Relaxed structures from a DFT study of a free-standing 2.97 nm thick (101) film of WSi2 (I4/mmm); 30 atomic layers, both faces Si-terminated and cut 0.99 Å above the next W layer

They can include metastable forms, forms that only their symmetry keeps from distorting, and reference structures, such as a clean host or a free molecule. Many lattices were held, and may come from another functional.

A film (20 Si and 10 W atoms), relaxed in PBEsol:
30
Lattice="3.2138 0 0 1.6069 4.2191 0 0 0 43.7" pbc="T T F"
Si 3.214 0.027 7.631
W 3.214 2.476 8.598
Si 1.607 0.7 9.461
Si 1.607 3.112 10.475
W 3.214 1.305 11.509
Si 3.214 3.72 12.461
Si 1.607 1.901 13.448
W 3.214 0.095 14.456
Si 3.214 2.514 15.431
Si 1.607 0.692 16.412
W 1.607 3.106 17.414
Si 3.214 1.304 18.395
Si 3.214 3.699 19.377
W 1.607 1.895 20.371
Si 3.214 0.092 21.359
Si 3.214 2.486 22.341
W 1.607 0.683 23.329
Si 1.607 3.098 24.323
Si 3.214 1.274 25.305
W 3.214 3.691 26.286
Si 1.607 1.886 27.288
Si 3.214 0.064 28.269
W 3.214 2.483 29.244
Si 1.607 0.677 30.252
Si 1.607 3.078 31.239
W 3.214 1.273 32.191
Si 3.214 3.685 33.225
Si 1.607 1.878 34.239
W 3.214 0.102 35.102
Si 3.214 2.551 36.069

A film (20 Si and 10 W atoms), relaxed in r2SCAN:
30
Lattice="3.2138 0 0 1.6069 4.2191 0 0 0 43.7" pbc="T T F"
Si 3.214 0.038 7.597
W 3.214 2.488 8.56
Si 1.607 0.713 9.423
Si 1.607 3.123 10.439
W 3.214 1.316 11.476
Si 3.214 3.731 12.433
Si 1.607 1.909 13.419
W 3.214 0.105 14.433
Si 3.214 2.522 15.41
Si 1.607 0.696 16.393
W 1.607 3.112 17.399
Si 3.214 1.31 18.385
Si 3.214 3.699 19.367
W 1.607 1.896 20.367
Si 3.214 0.095 21.359
Si 3.214 2.483 22.341
W 1.607 0.682 23.333
Si 1.607 3.099 24.333
Si 3.214 1.268 25.315
W 3.214 3.685 26.301
Si 1.607 1.882 27.307
Si 3.214 0.056 28.29
W 3.214 2.473 29.267
Si 1.607 0.669 30.281
Si 1.607 3.066 31.267
W 3.214 1.262 32.224
Si 3.214 3.674 33.261
Si 1.607 1.865 34.277
W 3.214 0.09 35.14
Si 3.214 2.54 36.103
